Relaxed structures from a DFT study of Ru(chd)(CO)3 adsorbed on Ru(0001) precovered with 5.0 O per nm²

They can include metastable forms and reference structures, such as a clean host or a free molecule. Learned potentials proposed many of the starting structures, and made any amorphous part.

A slab (C9H8O11Ru101), relaxed in rev-vdW-DF2 with the first 50 atoms held:
129
Lattice="13.5531 0 0 -6.7765 11.7373 0 0 0 27.5" pbc="T T F"
Ru 0 1.565 6
Ru 2.711 1.565 6
Ru 5.421 1.565 6
Ru 8.132 1.565 6
Ru 10.842 1.565 6
Ru -1.355 3.912 6
Ru 1.355 3.912 6
Ru 4.066 3.912 6
Ru 6.777 3.912 6
Ru 9.487 3.912 6
Ru -2.711 6.26 6
Ru 0 6.26 6
Ru 2.711 6.26 6
Ru 5.421 6.26 6
Ru 8.132 6.26 6
Ru -4.066 8.607 6
Ru -1.355 8.607 6
Ru 1.355 8.607 6
Ru 4.066 8.607 6
Ru 6.776 8.607 6
Ru -5.421 10.955 6
Ru -2.711 10.955 6
Ru 0 10.955 6
Ru 2.711 10.955 6
Ru 5.421 10.955 6
Ru 1.355 0.782 8.138
Ru 4.066 0.782 8.138
Ru 6.777 0.782 8.138
Ru 9.487 0.782 8.138
Ru 12.198 0.782 8.138
Ru 0 3.13 8.138
Ru 2.711 3.13 8.138
Ru 5.421 3.13 8.138
Ru 8.132 3.13 8.138
Ru 10.843 3.13 8.138
Ru -1.355 5.477 8.138
Ru 1.355 5.477 8.138
Ru 4.066 5.477 8.138
Ru 6.777 5.477 8.138
Ru 9.487 5.477 8.138
Ru -2.711 7.825 8.138
Ru 0 7.825 8.138
Ru 2.711 7.825 8.138
Ru 5.421 7.825 8.138
Ru 8.132 7.825 8.138
Ru -4.066 10.172 8.138
Ru -1.355 10.172 8.138
Ru 1.355 10.172 8.138
Ru 4.066 10.172 8.138
Ru 6.777 10.172 8.138
Ru -1.359 3.902 10.246
Ru 0.012 1.569 10.284
Ru 2.699 1.568 10.284
Ru 5.451 1.563 10.289
Ru 8.128 1.569 10.253
Ru 10.845 1.59 10.285
Ru 1.365 3.893 10.28
Ru 4.071 3.917 10.25
Ru 6.781 3.891 10.281
Ru 9.491 3.896 10.261
Ru -2.717 6.263 10.294
Ru -0.007 6.269 10.272
Ru 2.747 6.269 10.283
Ru 5.38 6.282 10.322
Ru 8.145 6.27 10.271
Ru -4.056 8.602 10.293
Ru -1.347 8.612 10.251
Ru 1.369 8.592 10.299
Ru 4.071 8.581 10.286
Ru 6.768 8.614 10.264
Ru -5.429 10.95 10.253
Ru -2.694 10.938 10.296
Ru 5.444 10.94 10.284
Ru -0.001 10.954 10.269
Ru 2.703 10.959 10.276
Ru 4.104 0.765 12.313
Ru 12.159 0.769 12.312
Ru 6.818 5.438 12.31
Ru 1.308 5.475 12.319
Ru 4.047 10.262 12.339
Ru 9.563 0.781 12.377
Ru 1.366 0.869 12.396
Ru 2.654 3.047 12.386
Ru 0.086 3.077 12.391
Ru 5.453 3.079 12.363
Ru 8.082 3.122 12.428
Ru 10.869 3.112 12.436
Ru -1.335 5.493 12.353
Ru 9.476 5.573 12.384
Ru -2.779 7.772 12.396
Ru 0.007 7.768 12.364
Ru 8.225 7.783 12.389
Ru 1.393 10.146 12.37
Ru -4.005 10.184 12.369
Ru -1.401 10.181 12.449
Ru 6.78 10.196 12.429
Ru 6.754 0.807 12.465
Ru 4.078 5.461 12.58
Ru 5.427 7.829 12.582
Ru 2.636 7.869 12.555
O 8.224 1.523 13.643
O 4.047 3.695 13.63
O -1.239 3.932 13.593
O 9.456 4.021 13.592
O -1.383 8.494 13.602
O 6.949 8.608 13.649
O 0.061 10.9 13.62
O -5.333 11.047 13.593
C 2.396 6.233 14.008
C 5.572 6.153 14.037
C 3.903 8.896 14.022
O 6.607 5.576 14.434
O 1.428 5.588 14.463
O 3.986 10.047 14.495
Ru 4.008 7.069 14.816
H 3.318 4.701 16.282
H 5.79 8.77 16.286
C 3.868 5.612 16.538
C 5.233 7.863 16.543
H 5.778 4.649 16.622
H 6.977 6.623 16.657
H 2.005 6.78 16.825
C 3.095 6.785 16.784
C 3.836 8.006 16.785
H 3.337 8.976 16.827
C 5.225 5.427 17.168
C 6.019 6.745 17.182
H 5.078 5.04 18.193
H 6.268 7.048 18.215

A slab (C9H8O11Ru101), relaxed in rev-vdW-DF2 with the first 50 atoms held:
129
Lattice="13.5531 0 0 -6.7765 11.7373 0 0 0 27.5" pbc="T T F"
Ru 0 1.565 6
Ru 2.711 1.565 6
Ru 5.421 1.565 6
Ru 8.132 1.565 6
Ru 10.842 1.565 6
Ru -1.355 3.912 6
Ru 1.355 3.912 6
Ru 4.066 3.912 6
Ru 6.777 3.912 6
Ru 9.487 3.912 6
Ru -2.711 6.26 6
Ru 0 6.26 6
Ru 2.711 6.26 6
Ru 5.421 6.26 6
Ru 8.132 6.26 6
Ru -4.066 8.607 6
Ru -1.355 8.607 6
Ru 1.355 8.607 6
Ru 4.066 8.607 6
Ru 6.776 8.607 6
Ru -5.421 10.955 6
Ru -2.711 10.955 6
Ru 0 10.955 6
Ru 2.711 10.955 6
Ru 5.421 10.955 6
Ru 1.355 0.782 8.138
Ru 4.066 0.782 8.138
Ru 6.777 0.782 8.138
Ru 9.487 0.782 8.138
Ru 12.198 0.782 8.138
Ru 0 3.13 8.138
Ru 2.711 3.13 8.138
Ru 5.421 3.13 8.138
Ru 8.132 3.13 8.138
Ru 10.843 3.13 8.138
Ru -1.355 5.477 8.138
Ru 1.355 5.477 8.138
Ru 4.066 5.477 8.138
Ru 6.777 5.477 8.138
Ru 9.487 5.477 8.138
Ru -2.711 7.825 8.138
Ru 0 7.825 8.138
Ru 2.711 7.825 8.138
Ru 5.421 7.825 8.138
Ru 8.132 7.825 8.138
Ru -4.066 10.172 8.138
Ru -1.355 10.172 8.138
Ru 1.355 10.172 8.138
Ru 4.066 10.172 8.138
Ru 6.777 10.172 8.138
Ru 0.003 1.557 10.238
Ru -2.721 6.264 10.24
Ru 6.778 8.607 10.227
Ru 2.699 10.95 10.229
Ru 10.828 1.527 10.298
Ru 2.705 1.56 10.268
Ru 5.419 1.569 10.287
Ru 8.146 1.564 10.255
Ru -1.332 3.92 10.289
Ru 1.368 3.886 10.307
Ru 4.075 3.903 10.266
Ru 6.765 3.891 10.261
Ru 9.497 3.931 10.256
Ru -0.01 6.275 10.303
Ru 2.719 6.259 10.286
Ru 5.411 6.271 10.295
Ru 8.146 6.279 10.276
Ru -4.062 8.595 10.302
Ru -1.358 8.598 10.266
Ru 1.351 8.607 10.265
Ru 4.078 8.602 10.302
Ru 0.019 10.947 10.307
Ru -5.428 10.966 10.3
Ru -2.696 10.965 10.263
Ru 5.43 10.954 10.274
Ru 10.847 3.116 12.318
Ru 8.162 3.16 12.347
Ru 1.298 5.442 12.328
Ru 6.817 5.491 12.324
Ru -4.065 10.176 12.312
Ru 1.34 0.736 12.445
Ru 4.094 0.715 12.385
Ru 12.225 0.758 12.368
Ru 2.718 3.147 12.437
Ru -0.004 3.224 12.409
Ru -1.274 5.418 12.403
Ru 9.457 5.485 12.362
Ru 4.056 5.575 12.402
Ru -2.763 7.823 12.437
Ru 0.023 7.81 12.427
Ru 2.783 7.756 12.407
Ru 5.345 7.804 12.396
Ru 8.158 7.824 12.372
Ru -1.392 10.211 12.372
Ru 1.391 10.185 12.444
Ru 4.085 10.231 12.366
Ru 6.765 10.185 12.372
Ru 6.71 0.737 12.461
Ru 9.477 0.822 12.531
Ru 5.466 3.129 12.506
O 2.779 1.484 13.632
O -0.076 1.644 13.619
O 4.046 4.048 13.639
O -2.695 6.134 13.603
O 1.452 8.518 13.634
O 6.757 8.593 13.581
O -1.391 8.677 13.613
O 2.808 10.922 13.703
C 6.841 3.818 13.925
C 9.604 2.224 14.053
C 6.485 0.283 14.352
O 6.769 4.974 14.422
O 10.638 2.784 14.463
Ru 7.709 2.107 14.73
O -0.759 11.282 15.151
H 8.591 4.523 15.963
C 8.487 3.497 16.325
H 10.42 1.005 16.424
H 1.422 11.549 16.43
C 8.288 0.891 16.576
C 7.174 3.029 16.621
H 6.287 3.665 16.623
C 7.085 1.617 16.795
H 10.595 3.317 16.752
H 6.121 1.123 16.912
C 9.618 1.391 17.071
C 9.641 2.924 17.12
H 9.8 0.954 18.07
H 9.528 3.281 18.159

A slab (C9H8O11Ru101), relaxed in rev-vdW-DF2 with the first 50 atoms held:
129
Lattice="13.5531 0 0 -6.7765 11.7373 0 0 0 27.5" pbc="T T F"
Ru 0 1.565 6
Ru 2.711 1.565 6
Ru 5.421 1.565 6
Ru 8.132 1.565 6
Ru 10.842 1.565 6
Ru -1.355 3.912 6
Ru 1.355 3.912 6
Ru 4.066 3.912 6
Ru 6.777 3.912 6
Ru 9.487 3.912 6
Ru -2.711 6.26 6
Ru 0 6.26 6
Ru 2.711 6.26 6
Ru 5.421 6.26 6
Ru 8.132 6.26 6
Ru -4.066 8.607 6
Ru -1.355 8.607 6
Ru 1.355 8.607 6
Ru 4.066 8.607 6
Ru 6.776 8.607 6
Ru -5.421 10.955 6
Ru -2.711 10.955 6
Ru 0 10.955 6
Ru 2.711 10.955 6
Ru 5.421 10.955 6
Ru 1.355 0.782 8.138
Ru 4.066 0.782 8.138
Ru 6.777 0.782 8.138
Ru 9.487 0.782 8.138
Ru 12.198 0.782 8.138
Ru 0 3.13 8.138
Ru 2.711 3.13 8.138
Ru 5.421 3.13 8.138
Ru 8.132 3.13 8.138
Ru 10.843 3.13 8.138
Ru -1.355 5.477 8.138
Ru 1.355 5.477 8.138
Ru 4.066 5.477 8.138
Ru 6.777 5.477 8.138
Ru 9.487 5.477 8.138
Ru -2.711 7.825 8.138
Ru 0 7.825 8.138
Ru 2.711 7.825 8.138
Ru 5.421 7.825 8.138
Ru 8.132 7.825 8.138
Ru -4.066 10.172 8.138
Ru -1.355 10.172 8.138
Ru 1.355 10.172 8.138
Ru 4.066 10.172 8.138
Ru 6.777 10.172 8.138
Ru 0.01 1.571 10.237
Ru 4.069 3.919 10.245
Ru 2.693 1.56 10.291
Ru 5.449 1.559 10.288
Ru 8.126 1.574 10.259
Ru 10.851 1.571 10.287
Ru -1.348 3.899 10.271
Ru 1.361 3.9 10.277
Ru 6.782 3.889 10.282
Ru 9.482 3.907 10.251
Ru -2.725 6.261 10.287
Ru -0.004 6.27 10.259
Ru 2.737 6.265 10.284
Ru 5.375 6.282 10.32
Ru 8.151 6.266 10.273
Ru -4.055 8.603 10.294
Ru -1.348 8.616 10.254
Ru 1.37 8.59 10.298
Ru 4.071 8.578 10.288
Ru 6.767 8.603 10.262
Ru -2.691 10.939 10.284
Ru -5.43 10.962 10.259
Ru -0.002 10.951 10.271
Ru 2.699 10.96 10.276
Ru 5.443 10.952 10.302
Ru 4.081 0.762 12.312
Ru -1.332 5.443 12.298
Ru 1.264 5.449 12.332
Ru 6.817 5.435 12.31
Ru 4.05 10.258 12.339
Ru 1.4 0.813 12.44
Ru 9.568 0.765 12.385
Ru 12.124 0.785 12.382
Ru 2.703 3.074 12.36
Ru 5.44 3.078 12.361
Ru 8.078 3.116 12.43
Ru 10.88 3.148 12.37
Ru -0.011 3.17 12.375
Ru 9.5 5.575 12.385
Ru -2.784 7.779 12.398
Ru 0.013 7.772 12.363
Ru 8.223 7.774 12.388
Ru 1.392 10.14 12.372
Ru -4.019 10.195 12.365
Ru -1.407 10.18 12.448
Ru 6.797 10.159 12.43
Ru 6.752 0.806 12.465
Ru 4.069 5.442 12.595
Ru 5.42 7.817 12.584
Ru 2.637 7.862 12.561
O 8.226 1.521 13.64
O -0.088 1.618 13.602
O 9.526 3.991 13.565
O -1.38 8.492 13.595
O 0.057 10.9 13.618
O -5.328 10.96 13.643
O 4.057 3.687 13.664
O 6.938 8.575 13.657
C 5.563 6.135 14.039
C 2.381 6.238 14.009
C 3.911 8.882 14.025
O 6.598 5.558 14.434
O 1.413 5.603 14.481
O 3.991 10.035 14.494
Ru 4.004 7.059 14.818
H 3.243 4.714 16.291
H 5.84 8.705 16.284
C 3.821 5.608 16.545
C 5.254 7.817 16.544
H 5.707 4.599 16.597
H 6.966 6.535 16.683
H 1.996 6.831 16.832
C 3.086 6.804 16.791
C 3.862 8.003 16.786
H 3.392 8.987 16.827
C 5.177 5.38 17.162
C 6.003 6.678 17.192
H 5.029 4.977 18.181
H 6.24 6.973 18.23

A slab (C9H8O11Ru101), relaxed in rev-vdW-DF2 with the first 50 atoms held:
129
Lattice="13.5531 0 0 -6.7765 11.7373 0 0 0 27.5" pbc="T T F"
Ru 0 1.565 6
Ru 2.711 1.565 6
Ru 5.421 1.565 6
Ru 8.132 1.565 6
Ru 10.842 1.565 6
Ru -1.355 3.912 6
Ru 1.355 3.912 6
Ru 4.066 3.912 6
Ru 6.777 3.912 6
Ru 9.487 3.912 6
Ru -2.711 6.26 6
Ru 0 6.26 6
Ru 2.711 6.26 6
Ru 5.421 6.26 6
Ru 8.132 6.26 6
Ru -4.066 8.607 6
Ru -1.355 8.607 6
Ru 1.355 8.607 6
Ru 4.066 8.607 6
Ru 6.776 8.607 6
Ru -5.421 10.955 6
Ru -2.711 10.955 6
Ru 0 10.955 6
Ru 2.711 10.955 6
Ru 5.421 10.955 6
Ru 1.355 0.782 8.138
Ru 4.066 0.782 8.138
Ru 6.777 0.782 8.138
Ru 9.487 0.782 8.138
Ru 12.198 0.782 8.138
Ru 0 3.13 8.138
Ru 2.711 3.13 8.138
Ru 5.421 3.13 8.138
Ru 8.132 3.13 8.138
Ru 10.843 3.13 8.138
Ru -1.355 5.477 8.138
Ru 1.355 5.477 8.138
Ru 4.066 5.477 8.138
Ru 6.777 5.477 8.138
Ru 9.487 5.477 8.138
Ru -2.711 7.825 8.138
Ru 0 7.825 8.138
Ru 2.711 7.825 8.138
Ru 5.421 7.825 8.138
Ru 8.132 7.825 8.138
Ru -4.066 10.172 8.138
Ru -1.355 10.172 8.138
Ru 1.355 10.172 8.138
Ru 4.066 10.172 8.138
Ru 6.777 10.172 8.138
Ru 0.012 1.568 10.249
Ru 9.495 3.901 10.249
Ru -1.35 8.616 10.249
Ru 2.693 1.567 10.289
Ru 5.442 1.567 10.282
Ru 8.127 1.57 10.288
Ru 10.853 1.587 10.286
Ru -1.358 3.898 10.255
Ru 1.358 3.896 10.285
Ru 4.067 3.919 10.253
Ru 6.774 3.887 10.279
Ru -2.718 6.264 10.295
Ru -0.008 6.274 10.264
Ru 2.741 6.271 10.283
Ru 5.372 6.281 10.32
Ru 8.143 6.264 10.277
Ru -4.055 8.597 10.292
Ru 1.369 8.603 10.3
Ru 4.071 8.583 10.284
Ru 6.768 8.605 10.264
Ru -2.687 10.939 10.29
Ru -0.001 10.946 10.258
Ru 5.446 10.943 10.3
Ru -5.428 10.962 10.262
Ru 2.702 10.952 10.263
Ru 4.061 0.762 12.307
Ru 9.549 0.791 12.307
Ru 6.801 5.449 12.309
Ru -1.346 5.49 12.349
Ru 1.291 5.469 12.319
Ru 4.046 10.264 12.341
Ru 1.397 0.824 12.446
Ru 12.154 0.765 12.379
Ru 6.784 0.862 12.402
Ru 5.488 3.046 12.384
Ru 0.045 3.12 12.434
Ru 2.678 3.073 12.371
Ru 8.052 3.082 12.389
Ru 10.812 3.112 12.442
Ru 9.468 5.568 12.386
Ru -2.775 7.777 12.403
Ru 0.003 7.776 12.365
Ru 8.228 7.774 12.39
Ru -4.008 10.178 12.363
Ru -1.408 10.179 12.446
Ru 1.405 10.18 12.369
Ru 6.795 10.153 12.428
Ru 4.061 5.463 12.579
Ru 5.42 7.821 12.579
Ru 2.632 7.872 12.552
O 4.07 3.694 13.623
O -1.337 3.993 13.619
O 9.363 3.969 13.579
O -1.37 8.498 13.613
O -5.311 10.949 13.626
O 0.074 11.007 13.58
O -0.074 1.514 13.65
O 6.941 8.578 13.656
C 5.557 6.147 14.035
C 2.381 6.24 14.01
C 3.892 8.898 14.022
O 6.589 5.568 14.434
O 1.41 5.599 14.463
O 3.968 10.049 14.498
Ru 3.995 7.071 14.815
H 3.315 4.703 16.287
H 5.774 8.781 16.282
C 3.861 5.617 16.541
C 5.22 7.873 16.54
H 5.774 4.659 16.628
H 6.966 6.638 16.648
H 1.995 6.778 16.828
C 3.085 6.788 16.785
C 3.823 8.011 16.784
H 3.321 8.979 16.825
C 5.22 5.438 17.171
C 6.011 6.758 17.178
H 5.074 5.055 18.197
H 6.264 7.064 18.209

A slab (C9H8O11Ru101), relaxed in rev-vdW-DF2 with the first 50 atoms held:
129
Lattice="13.5531 0 0 -6.7765 11.7373 0 0 0 27.5" pbc="T T F"
Ru 0 1.565 6
Ru 2.711 1.565 6
Ru 5.421 1.565 6
Ru 8.132 1.565 6
Ru 10.842 1.565 6
Ru -1.355 3.912 6
Ru 1.355 3.912 6
Ru 4.066 3.912 6
Ru 6.777 3.912 6
Ru 9.487 3.912 6
Ru -2.711 6.26 6
Ru 0 6.26 6
Ru 2.711 6.26 6
Ru 5.421 6.26 6
Ru 8.132 6.26 6
Ru -4.066 8.607 6
Ru -1.355 8.607 6
Ru 1.355 8.607 6
Ru 4.066 8.607 6
Ru 6.776 8.607 6
Ru -5.421 10.955 6
Ru -2.711 10.955 6
Ru 0 10.955 6
Ru 2.711 10.955 6
Ru 5.421 10.955 6
Ru 1.355 0.782 8.138
Ru 4.066 0.782 8.138
Ru 6.777 0.782 8.138
Ru 9.487 0.782 8.138
Ru 12.198 0.782 8.138
Ru 0 3.13 8.138
Ru 2.711 3.13 8.138
Ru 5.421 3.13 8.138
Ru 8.132 3.13 8.138
Ru 10.843 3.13 8.138
Ru -1.355 5.477 8.138
Ru 1.355 5.477 8.138
Ru 4.066 5.477 8.138
Ru 6.777 5.477 8.138
Ru 9.487 5.477 8.138
Ru -2.711 7.825 8.138
Ru 0 7.825 8.138
Ru 2.711 7.825 8.138
Ru 5.421 7.825 8.138
Ru 8.132 7.825 8.138
Ru -4.066 10.172 8.138
Ru -1.355 10.172 8.138
Ru 1.355 10.172 8.138
Ru 4.066 10.172 8.138
Ru 6.777 10.172 8.138
Ru 0.006 1.562 10.241
Ru 8.145 6.247 10.243
Ru -2.713 10.961 10.234
Ru 2.72 1.541 10.31
Ru 5.42 1.548 10.268
Ru 10.85 1.543 10.298
Ru 8.13 1.557 10.257
Ru -1.332 3.919 10.294
Ru 1.342 3.922 10.297
Ru 4.077 3.923 10.283
Ru 6.774 3.918 10.299
Ru 9.486 3.934 10.302
Ru -2.714 6.249 10.257
Ru 0.003 6.243 10.291
Ru 2.709 6.276 10.256
Ru 5.426 6.255 10.305
Ru -4.064 8.61 10.305
Ru -1.36 8.619 10.283
Ru 1.38 8.598 10.283
Ru 4.055 8.602 10.258
Ru 6.78 8.594 10.281
Ru -5.405 10.96 10.287
Ru -0.011 10.974 10.307
Ru 2.726 10.962 10.288
Ru 5.412 10.963 10.298
Ru 2.725 3.108 12.316
Ru 10.842 3.147 12.321
Ru 0.022 7.888 12.321
Ru 1.3 10.147 12.328
Ru 6.843 10.138 12.327
Ru 9.578 0.743 12.405
Ru 12.131 0.737 12.407
Ru 1.392 0.764 12.381
Ru 4.021 0.793 12.447
Ru 6.798 0.773 12.441
Ru 0.01 3.215 12.402
Ru 5.401 3.219 12.406
Ru 8.172 3.167 12.375
Ru -1.268 5.431 12.409
Ru 1.292 5.432 12.407
Ru 4.138 5.411 12.405
Ru 6.707 5.44 12.397
Ru 9.48 5.427 12.439
Ru -2.678 7.845 12.374
Ru 5.454 7.838 12.378
Ru 2.668 7.851 12.447
Ru 8.099 7.907 12.393
Ru -4.123 10.12 12.4
Ru -1.283 10.098 12.407
Ru 4.073 10.259 12.41
O -0.013 1.573 13.549
O 8.254 1.6 13.599
O 5.404 1.657 13.619
O 2.713 6.154 13.579
O -2.622 6.278 13.588
O 8.04 6.307 13.585
O 4.127 8.675 13.596
O -2.703 10.831 13.596
H -3.901 8.071 15.146
H 7.523 9.367 15.237
O 9.726 4.364 15.818
O 5.666 6.647 15.801
H -4.753 10.431 15.827
C -4.358 8.337 16.105
C -5.317 9.51 16.069
C 9.214 5.23 16.387
C 6.668 6.609 16.376
H -2.521 7.759 17.228
Ru 8.335 6.667 17.314
C -3.553 8.112 17.273
H 6.401 9.598 17.252
C 7.489 9.657 17.407
H -5.869 10.651 17.85
C 7.917 8.582 18.389
C -4.243 8.244 18.507
C 7.877 5.535 18.796
H 7.325 8.526 19.307
H -3.765 7.996 19.456
O 7.583 4.888 19.706
